Relaxed structures from a DFT study of these cases:
- interstitial F in Ag (Fm-3m)
- F on Ag's site in Ag (Fm-3m)

They can include metastable forms and reference structures, such as a clean host or a free molecule. Learned potentials proposed many of the starting structures, and made any amorphous part.

A periodic cell (216 Ag and 1 F atoms), relaxed in r2SCAN:
217
Lattice="0 12.314 12.314 12.314 0 12.314 12.314 12.314 0" pbc="T T T"
Ag -0.002 -0.002 -0.002
Ag 4.107 4.107 -0.002
F 2.052 2.052 2.052
Ag 6.196 4.148 2.052
Ag 4.148 6.196 2.052
Ag 8.218 6.166 2.052
Ag 6.166 8.218 2.052
Ag 10.253 8.2 2.052
Ag 12.271 10.223 2.052
Ag 8.2 10.253 2.052
Ag 10.223 12.271 2.052
Ag 4.107 -0.002 4.107
Ag 6.196 2.052 4.148
Ag -0.002 4.107 4.107
Ag 4.107 4.107 4.107
Ag 8.221 4.109 4.109
Ag 2.052 6.196 4.148
Ag 6.166 6.166 4.116
Ag 10.263 6.156 4.106
Ag 4.109 8.221 4.109
Ag 8.209 8.209 4.109
Ag 12.309 8.198 4.109
Ag 14.366 10.223 4.148
Ag 6.156 10.263 4.106
Ag 10.253 10.253 4.116
Ag 8.198 12.309 4.109
Ag 12.312 12.312 4.107
Ag 10.223 14.366 4.148
Ag 14.366 14.366 4.375
Ag 4.148 2.052 6.196
Ag 8.218 2.052 6.166
Ag 2.052 4.148 6.196
Ag 6.166 4.116 6.166
Ag 10.263 4.106 6.156
Ag 4.116 6.166 6.166
Ag 8.213 6.16 6.16
Ag 12.313 6.156 6.156
Ag 2.052 8.218 6.166
Ag 6.16 8.213 6.16
Ag 10.259 8.206 6.16
Ag 14.366 8.2 6.166
Ag 4.106 10.263 6.156
Ag 8.206 10.259 6.16
Ag 12.303 10.253 6.166
Ag 6.156 12.313 6.156
Ag 10.253 12.303 6.166
Ag 14.366 12.271 6.196
Ag 8.2 14.366 6.166
Ag 12.271 14.366 6.196
Ag 6.166 2.052 8.218
Ag 10.253 2.052 8.2
Ag 4.109 4.109 8.221
Ag 8.209 4.109 8.209
Ag 12.309 4.109 8.198
Ag 2.052 6.166 8.218
Ag 6.16 6.16 8.213
Ag 10.259 6.16 8.206
Ag 14.366 6.166 8.2
Ag 4.109 8.209 8.209
Ag 8.209 8.209 8.209
Ag 12.309 8.209 8.209
Ag 2.052 10.253 8.2
Ag 6.16 10.259 8.206
Ag 10.259 10.259 8.213
Ag 14.366 10.253 8.218
Ag 18.474 10.259 8.213
Ag 4.109 12.309 8.198
Ag 8.209 12.309 8.209
Ag 12.309 12.309 8.221
Ag 16.423 12.309 8.221
Ag 6.166 14.366 8.2
Ag 10.253 14.366 8.218
Ag 14.366 14.366 8.212
Ag 12.309 16.423 8.221
Ag 10.259 18.474 8.213
Ag 12.271 2.052 10.223
Ag 14.366 4.148 10.223
Ag 2.052 12.271 10.223
Ag 4.148 14.366 10.223
Ag 8.2 2.052 10.253
Ag 6.156 4.106 10.263
Ag 10.253 4.116 10.253
Ag 4.106 6.156 10.263
Ag 8.206 6.16 10.259
Ag 12.303 6.166 10.253
Ag 2.052 8.2 10.253
Ag 6.16 8.206 10.259
Ag 10.259 8.213 10.259
Ag 14.366 8.218 10.253
Ag 18.474 8.213 10.259
Ag 4.116 10.253 10.253
Ag 8.213 10.259 10.259
Ag 12.313 10.263 10.263
Ag 16.42 10.263 10.263
Ag 20.52 10.259 10.259
Ag 6.166 12.303 10.253
Ag 10.263 12.313 10.263
Ag 14.366 12.314 10.263
Ag 18.47 12.313 10.263
Ag 8.218 14.366 10.253
Ag 12.314 14.366 10.263
Ag 16.419 14.366 10.263
Ag 10.263 16.42 10.263
Ag 14.366 16.419 10.263
Ag 8.213 18.474 10.259
Ag 12.313 18.47 10.263
Ag 10.259 20.52 10.259
Ag 10.223 2.052 12.271
Ag 8.198 4.109 12.309
Ag 12.312 4.107 12.312
Ag 6.156 6.156 12.313
Ag 10.253 6.166 12.303
Ag 14.366 6.196 12.271
Ag 4.109 8.198 12.309
Ag 8.209 8.209 12.309
Ag 12.309 8.221 12.309
Ag 16.423 8.221 12.309
Ag 2.052 10.223 12.271
Ag 6.166 10.253 12.303
Ag 10.263 10.263 12.313
Ag 14.366 10.263 12.314
Ag 18.47 10.263 12.313
Ag 4.107 12.312 12.312
Ag 8.221 12.309 12.309
Ag 12.314 12.314 12.314
Ag 16.418 12.314 12.314
Ag 20.512 12.309 12.309
Ag 6.196 14.366 12.271
Ag 10.263 14.366 12.314
Ag 14.366 14.366 12.315
Ag 18.469 14.366 12.314
Ag 8.221 16.423 12.309
Ag 12.314 16.418 12.314
Ag 16.418 16.418 12.314
Ag 10.263 18.47 12.313
Ag 14.366 18.469 12.314
Ag 12.309 20.512 12.309
Ag 10.223 4.148 14.366
Ag 14.366 4.375 14.366
Ag 8.2 6.166 14.366
Ag 12.271 6.196 14.366
Ag 6.166 8.2 14.366
Ag 10.253 8.218 14.366
Ag 14.366 8.212 14.366
Ag 4.148 10.223 14.366
Ag 8.218 10.253 14.366
Ag 12.314 10.263 14.366
Ag 16.419 10.263 14.366
Ag 6.196 12.271 14.366
Ag 10.263 12.314 14.366
Ag 14.366 12.315 14.366
Ag 18.469 12.314 14.366
Ag 4.375 14.366 14.366
Ag 8.212 14.366 14.366
Ag 12.315 14.366 14.366
Ag 16.418 14.366 14.366
Ag 20.52 14.366 14.366
Ag 24.358 14.366 14.366
Ag 10.263 16.419 14.366
Ag 14.366 16.418 14.366
Ag 18.469 16.419 14.366
Ag 12.314 18.469 14.366
Ag 16.419 18.469 14.366
Ag 14.366 20.52 14.366
Ag 14.366 24.358 14.366
Ag 12.309 8.221 16.423
Ag 10.263 10.263 16.42
Ag 14.366 10.263 16.419
Ag 8.221 12.309 16.423
Ag 12.314 12.314 16.418
Ag 16.418 12.314 16.418
Ag 10.263 14.366 16.419
Ag 14.366 14.366 16.418
Ag 18.469 14.366 16.419
Ag 12.314 16.418 16.418
Ag 16.418 16.418 16.418
Ag 20.512 16.423 16.423
Ag 14.366 18.469 16.419
Ag 18.47 18.47 16.42
Ag 22.567 18.48 16.43
Ag 16.423 20.512 16.423
Ag 20.523 20.523 16.423
Ag 18.48 22.567 16.43
Ag 10.259 8.213 18.474
Ag 8.213 10.259 18.474
Ag 12.313 10.263 18.47
Ag 10.263 12.313 18.47
Ag 14.366 12.314 18.469
Ag 12.314 14.366 18.469
Ag 16.419 14.366 18.469
Ag 14.366 16.419 18.469
Ag 18.47 16.42 18.47
Ag 22.567 16.43 18.48
Ag 16.42 18.47 18.47
Ag 20.52 18.474 18.474
Ag 24.616 18.48 18.48
Ag 18.474 20.52 18.474
Ag 16.43 22.567 18.48
Ag 18.48 24.616 18.48
Ag 10.259 10.259 20.52
Ag 12.309 12.309 20.512
Ag 14.366 14.366 20.52
Ag 16.423 16.423 20.512
Ag 20.523 16.423 20.523
Ag 18.474 18.474 20.52
Ag 16.423 20.523 20.523
Ag 20.523 20.523 20.523
Ag 24.623 20.523 20.523
Ag 20.523 24.623 20.523
Ag 18.48 16.43 22.567
Ag 16.43 18.48 22.567
Ag 24.616 22.567 22.567
Ag 22.567 24.616 22.567
Ag 14.366 14.366 24.358
Ag 18.48 18.48 24.616
Ag 20.523 20.523 24.623
Ag 22.567 22.567 24.616

A periodic cell (215 Ag and 1 F atoms), relaxed in r2SCAN:
216
Lattice="0 12.314 12.314 12.314 0 12.314 12.314 12.314 0" pbc="T T T"
Ag 4.103 4.103 0
Ag 6.154 6.154 0
Ag 8.207 8.207 0
Ag 10.274 12.308 2.04
Ag 6.155 4.103 2.052
Ag 4.104 6.156 2.053
Ag 8.211 6.159 2.051
Ag 6.16 8.211 2.052
Ag 12.314 14.363 2.058
Ag 4.105 -0.001 4.105
Ag 6.155 2.052 4.103
Ag 0 4.103 4.103
Ag 4.102 4.102 4.102
Ag 8.209 4.105 4.105
Ag 2.053 6.156 4.104
Ag 6.158 6.157 4.104
Ag 10.263 6.159 4.103
Ag 4.106 8.21 4.106
Ag 8.213 8.213 4.101
Ag 12.314 8.207 4.107
Ag 6.16 10.262 4.103
Ag 10.269 10.266 4.097
Ag 14.359 10.266 4.097
Ag 8.209 12.313 4.105
Ag 12.314 12.311 4.099
Ag 10.265 14.359 4.098
Ag 14.363 14.359 4.098
Ag 6.157 0 6.157
Ag 4.103 2.052 6.155
Ag 8.211 2.052 6.159
Ag 2.052 4.103 6.155
Ag 6.157 4.103 6.157
Ag 10.262 4.103 6.159
Ag 0 6.154 6.154
Ag 4.104 6.157 6.158
Ag 8.21 6.157 6.156
Ag 12.314 6.154 6.16
Ag 2.052 8.211 6.16
Ag 6.157 8.211 6.157
Ag 10.262 8.211 6.154
Ag 14.366 8.211 6.154
Ag 4.103 10.262 6.16
Ag 8.211 10.262 6.154
Ag 12.314 10.262 6.16
Ag 16.417 10.262 6.154
Ag 6.157 12.314 6.157
Ag 10.263 12.313 6.16
Ag 14.365 12.313 6.16
Ag 8.211 14.366 6.155
Ag 12.314 14.364 6.16
Ag 10.262 16.417 6.155
Ag 8.209 -0.001 8.209
Ag 6.159 2.052 8.211
Ag 4.105 4.105 8.209
Ag 8.212 4.102 8.212
Ag 12.314 4.103 8.211
Ag 2.051 6.159 8.211
Ag 6.156 6.157 8.21
Ag 10.261 6.156 8.21
Ag 14.367 6.156 8.21
Ag 0 8.207 8.207
Ag 4.101 8.213 8.213
Ag 8.208 8.21 8.208
Ag 12.314 8.21 8.209
Ag 16.42 8.21 8.208
Ag 6.154 10.262 8.211
Ag 10.261 10.261 8.211
Ag 14.367 10.261 8.211
Ag 18.474 10.262 8.211
Ag 4.105 12.313 8.209
Ag 8.21 12.314 8.21
Ag 12.314 12.314 8.212
Ag 16.418 12.314 8.21
Ag 6.155 14.366 8.211
Ag 10.261 14.366 8.21
Ag 14.367 14.366 8.21
Ag 8.209 16.419 8.209
Ag 12.314 16.418 8.21
Ag 10.263 18.473 8.211
Ag 6.159 4.103 10.262
Ag 10.267 4.1 10.267
Ag 14.361 4.1 10.267
Ag 4.103 6.159 10.263
Ag 8.21 6.156 10.261
Ag 12.314 6.163 10.261
Ag 16.418 6.156 10.261
Ag 6.154 8.211 10.262
Ag 10.261 8.21 10.261
Ag 14.367 8.21 10.261
Ag 18.474 8.211 10.262
Ag 4.097 10.266 10.269
Ag 8.211 10.261 10.261
Ag 12.314 10.262 10.262
Ag 16.417 10.261 10.261
Ag 20.531 10.266 10.269
Ag 2.04 12.308 10.274
Ag 6.16 12.313 10.263
Ag 10.262 12.314 10.262
Ag 14.366 12.314 10.262
Ag 18.468 12.313 10.263
Ag 4.098 14.359 10.265
Ag 8.21 14.366 10.261
Ag 12.314 14.366 10.262
Ag 16.418 14.366 10.261
Ag 20.53 14.359 10.265
Ag 6.155 16.417 10.262
Ag 10.261 16.417 10.261
Ag 14.367 16.417 10.261
Ag 8.211 18.473 10.263
Ag 12.314 18.469 10.263
Ag 10.268 20.53 10.268
Ag 14.36 20.53 10.268
Ag 12.314 22.591 10.281
F 12.314 0.451 12.314
Ag 8.211 4.103 12.314
Ag 12.314 4.114 12.314
Ag 6.16 6.154 12.314
Ag 10.261 6.163 12.314
Ag 14.367 6.163 12.314
Ag 4.107 8.207 12.314
Ag 8.209 8.21 12.314
Ag 12.314 8.213 12.314
Ag 16.419 8.21 12.314
Ag 6.16 10.262 12.314
Ag 10.262 10.262 12.314
Ag 14.366 10.262 12.314
Ag 18.468 10.262 12.314
Ag 4.099 12.311 12.314
Ag 8.212 12.314 12.314
Ag 12.314 12.314 12.314
Ag 16.416 12.314 12.314
Ag 20.529 12.311 12.314
Ag 2.058 14.363 12.314
Ag 6.16 14.364 12.314
Ag 10.262 14.366 12.314
Ag 14.366 14.366 12.314
Ag 18.468 14.364 12.314
Ag 22.57 14.363 12.314
Ag 8.21 16.418 12.314
Ag 12.314 16.416 12.314
Ag 16.418 16.418 12.314
Ag 10.263 18.469 12.314
Ag 14.364 18.469 12.314
Ag 12.314 20.532 12.314
Ag 10.281 22.591 12.314
Ag 14.347 22.591 12.314
Ag 12.314 22.591 14.347
Ag 10.267 4.1 14.361
Ag 14.361 4.1 14.361
Ag 8.21 6.156 14.367
Ag 12.314 6.163 14.367
Ag 6.154 8.211 14.366
Ag 10.261 8.21 14.367
Ag 14.367 8.21 14.367
Ag 4.097 10.266 14.359
Ag 8.211 10.261 14.367
Ag 12.314 10.262 14.366
Ag 16.417 10.261 14.367
Ag 20.531 10.266 14.359
Ag 6.16 12.313 14.365
Ag 10.262 12.314 14.366
Ag 14.366 12.314 14.366
Ag 18.468 12.313 14.365
Ag 4.098 14.359 14.363
Ag 8.21 14.366 14.367
Ag 12.314 14.366 14.366
Ag 16.418 14.366 14.367
Ag 20.53 14.359 14.363
Ag 10.261 16.417 14.367
Ag 14.367 16.417 14.367
Ag 18.473 16.417 14.366
Ag 12.314 18.469 14.364
Ag 16.417 18.473 14.365
Ag 10.268 20.53 14.36
Ag 14.36 20.53 14.36
Ag 14.353 24.622 14.353
Ag 10.261 6.156 16.418
Ag 8.208 8.21 16.42
Ag 12.314 8.21 16.419
Ag 6.154 10.262 16.417
Ag 10.261 10.261 16.417
Ag 14.367 10.261 16.417
Ag 8.21 12.314 16.418
Ag 12.314 12.314 16.416
Ag 16.418 12.314 16.418
Ag 10.261 14.366 16.418
Ag 14.367 14.366 16.418
Ag 18.473 14.366 16.417
Ag 12.314 16.418 16.418
Ag 16.419 16.419 16.419
Ag 20.526 16.416 16.416
Ag 14.365 18.473 16.417
Ag 18.47 18.471 16.418
Ag 16.415 20.527 16.415
Ag 10.262 8.211 18.474
Ag 8.211 10.262 18.474
Ag 12.314 10.262 18.468
Ag 10.263 12.313 18.468
Ag 14.365 12.313 18.468
Ag 12.314 14.364 18.468
Ag 16.417 14.366 18.473
Ag 14.366 16.417 18.473
Ag 18.471 16.417 18.471
Ag 16.418 18.471 18.47
Ag 20.524 18.471 18.472
Ag 18.471 20.525 18.471
Ag 10.269 10.266 20.531
Ag 14.359 10.266 20.531
Ag 12.314 12.311 20.529
Ag 10.265 14.359 20.53
Ag 14.363 14.359 20.53
Ag 16.416 16.416 20.526
Ag 18.472 18.471 20.524
Ag 20.527 20.527 20.527
Ag 12.314 14.363 22.57
Ag 22.588 24.622 22.588
